Relaxed surfaces of MgPtSb (F-43m)

Miller indices refer to the conventional cell with roughly a = 6.3 Å. A slab's termination, or an adsorbate's site, needn't be the most stable one. Unless it was free, the lattice is the bulk crystal's, which may come from another functional.

A (110) slab (4 Mg, 4 Pt and 4 Sb atoms), relaxed in RPBE:
12
Lattice="4.5299 0 0 0 6.4062 0 0 0 21.1148" pbc="T T F"
Sb 0 0.039 7.035
Mg 0 3.088 7.346
Pt 2.265 1.515 7.377
Sb 2.265 3.251 9.431
Pt 0 4.904 9.353
Mg 2.265 0.015 9.512
Mg 0 3.218 11.603
Sb 0 0.048 11.683
Pt 2.265 1.701 11.761
Pt 0 4.718 13.738
Mg 2.265 6.291 13.769
Sb 2.265 3.242 14.079

A (110) slab with C added as an adsorbate (1 C, 8 Mg, 8 Pt and 8 Sb atoms), relaxed in RPBE with the first 12 atoms held:
25
Lattice="4.5299 6.4062 0 -4.5299 6.4062 0 0 0 21.1148" pbc="T T F"
Sb 0 0.039 5.785
Sb 0 6.446 5.785
Mg 0 3.088 6.096
Pt -2.265 7.921 6.127
Pt 2.265 7.921 6.127
Mg 0 9.495 6.096
Pt 0 4.904 8.103
Pt 0 11.31 8.103
Sb -2.265 3.251 8.181
Sb 2.265 3.251 8.181
Mg -2.265 6.421 8.262
Mg 2.265 6.421 8.262
Mg -0.026 3.237 10.388
Pt -2.265 8.155 10.43
Mg 0.026 9.644 10.388
Sb -4.47 6.463 10.454
Sb -0.06 6.463 10.454
Pt 2.265 8.026 10.48
Mg 2.265 6.102 12.376
Pt -0.284 4.724 12.578
Pt 0.284 11.13 12.578
Sb 2.265 3.362 12.826
Mg -2.265 6.911 12.768
C -2.265 4.795 12.976
Sb 2.265 9.057 13.085

A (110) slab with C added as an adsorbate (1 C, 8 Mg, 8 Pt and 8 Sb atoms), relaxed in RPBE with the first 12 atoms held:
25
Lattice="4.5299 6.4062 0 -4.5299 6.4062 0 0 0 21.1148" pbc="T T F"
Sb 0 0.039 5.785
Sb 0 6.446 5.785
Mg 0 3.088 6.096
Pt -2.265 7.921 6.127
Pt 2.265 7.921 6.127
Mg 0 9.495 6.096
Pt 0 4.904 8.103
Pt 0 11.31 8.103
Sb -2.265 3.251 8.181
Sb 2.265 3.251 8.181
Mg -2.265 6.421 8.262
Mg 2.265 6.421 8.262
Sb 0 0.227 10.261
Mg 0 3.291 10.337
Sb 0 6.487 10.435
Pt -2.247 8.129 10.499
Pt 2.247 8.129 10.499
Mg 0 9.72 10.497
C 0 12.433 12.363
Pt 0 4.743 12.491
Mg -2.288 6.287 12.577
Mg 2.288 6.287 12.577
Sb -2.135 3.058 12.912
Sb 2.135 3.058 12.912
Pt 0 10.672 13.029

A (110) slab (8 Mg, 8 Pt and 8 Sb atoms), relaxed in RPBE with the first 12 atoms held:
24
Lattice="4.5299 6.4062 0 -4.5299 6.4062 0 0 0 21.1148" pbc="T T F"
Sb 0 0.039 5.785
Sb 0 6.446 5.785
Mg 0 3.088 6.096
Pt -2.265 7.921 6.127
Pt 2.265 7.921 6.127
Mg 0 9.495 6.096
Pt 0 4.904 8.103
Pt 0 11.31 8.103
Sb -2.265 3.251 8.181
Sb 2.265 3.251 8.181
Mg -2.265 6.421 8.262
Mg 2.265 6.421 8.262
Mg 0 3.216 10.348
Mg 0 9.622 10.348
Sb 0 0.044 10.429
Sb 0 6.45 10.429
Pt -2.265 8.11 10.512
Pt 2.265 8.109 10.514
Pt 0 4.71 12.485
Mg -2.265 6.285 12.508
Mg 2.265 6.28 12.506
Pt 0 11.116 12.485
Sb -2.265 3.246 12.828
Sb 2.265 3.243 12.829

A (110) slab with CH3 added as an adsorbate (1 C, 3 H, 8 Mg, 8 Pt and 8 Sb atoms), relaxed in RPBE with the first 12 atoms held:
28
Lattice="4.5299 6.4062 0 -4.5299 6.4062 0 0 0 21.1148" pbc="T T F"
Sb 0 0.039 5.785
Sb 0 6.446 5.785
Mg 0 3.088 6.096
Pt -2.265 7.921 6.127
Pt 2.265 7.921 6.127
Mg 0 9.495 6.096
Pt 0 4.904 8.103
Pt 0 11.31 8.103
Sb -2.265 3.251 8.181
Sb 2.265 3.251 8.181
Mg -2.265 6.421 8.262
Mg 2.265 6.421 8.262
Mg -0.015 3.21 10.332
Mg 0.015 9.617 10.332
Sb -0.008 0.053 10.432
Sb 0.008 6.459 10.432
Pt -2.265 8.091 10.504
Pt 2.265 8.106 10.513
Mg -2.265 6.193 12.411
Pt -0.009 4.701 12.49
Mg 2.265 6.305 12.525
Pt 0.009 11.107 12.49
Sb -2.265 3.216 12.835
Sb 2.265 3.267 12.756
H -3.173 7.909 14.739
H -1.357 7.909 14.739
C -2.265 8.525 14.672
H -2.265 9.253 15.494

A (110) slab with CH3 added as an adsorbate (1 C, 3 H, 8 Mg, 8 Pt and 8 Sb atoms), relaxed in RPBE with the first 12 atoms held:
28
Lattice="4.5299 6.4062 0 -4.5299 6.4062 0 0 0 21.1148" pbc="T T F"
Sb 0 0.039 5.785
Sb 0 6.446 5.785
Mg 0 3.088 6.096
Pt -2.265 7.921 6.127
Pt 2.265 7.921 6.127
Mg 0 9.495 6.096
Pt 0 4.904 8.103
Pt 0 11.31 8.103
Sb -2.265 3.251 8.181
Sb 2.265 3.251 8.181
Mg -2.265 6.421 8.262
Mg 2.265 6.421 8.262
Mg -0.014 3.206 10.333
Mg 0.014 9.612 10.333
Sb -0.009 0.053 10.433
Sb 0.009 6.459 10.433
Pt -2.265 8.087 10.507
Pt 2.265 8.103 10.506
Mg -2.265 6.16 12.373
Pt -0.003 4.695 12.484
Mg 2.265 6.302 12.532
Pt 0.003 11.101 12.484
Sb 2.265 3.251 12.773
Sb 2.265 9.605 12.836
H -2.265 7.501 14.661
C -2.265 8.597 14.75
H 1.364 2.5 15.288
H -1.364 8.906 15.288

A (110) slab with CH3 added as an adsorbate (1 C, 3 H, 8 Mg, 8 Pt and 8 Sb atoms), relaxed in RPBE with the first 12 atoms held:
28
Lattice="4.5299 6.4062 0 -4.5299 6.4062 0 0 0 21.1148" pbc="T T F"
Sb 0 0.039 5.785
Sb 0 6.446 5.785
Mg 0 3.088 6.096
Pt -2.265 7.921 6.127
Pt 2.265 7.921 6.127
Mg 0 9.495 6.096
Pt 0 4.904 8.103
Pt 0 11.31 8.103
Sb -2.265 3.251 8.181
Sb 2.265 3.251 8.181
Mg -2.265 6.421 8.262
Mg 2.265 6.421 8.262
Mg 0.006 3.208 10.324
Sb -0.025 0.052 10.44
Sb -0.003 6.481 10.413
Pt -2.242 8.098 10.499
Pt 2.253 8.134 10.478
Mg 0.007 9.742 10.502
Pt -0.03 4.719 12.441
Mg -2.275 6.336 12.557
Mg 2.189 6.424 12.579
Sb 2.331 3.367 12.69
Sb -2.282 3.253 12.775
Pt -0.063 11.39 12.779
H 0.474 0.877 14.446
C -3.753 6.226 14.43
H -2.679 6.18 14.727
H 0.277 12.124 15.267
